Relaxed crystal structures

Y2Co3Si5 (C2/c), relaxed in r2SCAN:
{"group": "C2/c", "cell": {"a": 10.703, "b": 11.355, "c": 5.493, "beta": 118.73}, "sites": [["Y", "8f", 0.2343, 0.1351, 0.2362], ["Co", "4e", 0, 0.5042, 0.25], ["Co", "8f", 0.0998, 0.1376, 0.6269], ["Si", "4e", 0, 0.0116, 0.25], ["Si", "4e", 0, 0.2681, 0.25], ["Si", "4e", 0, 0.7163, 0.25], ["Si", "8f", 0.1608, 0.4001, 0.1633]]}
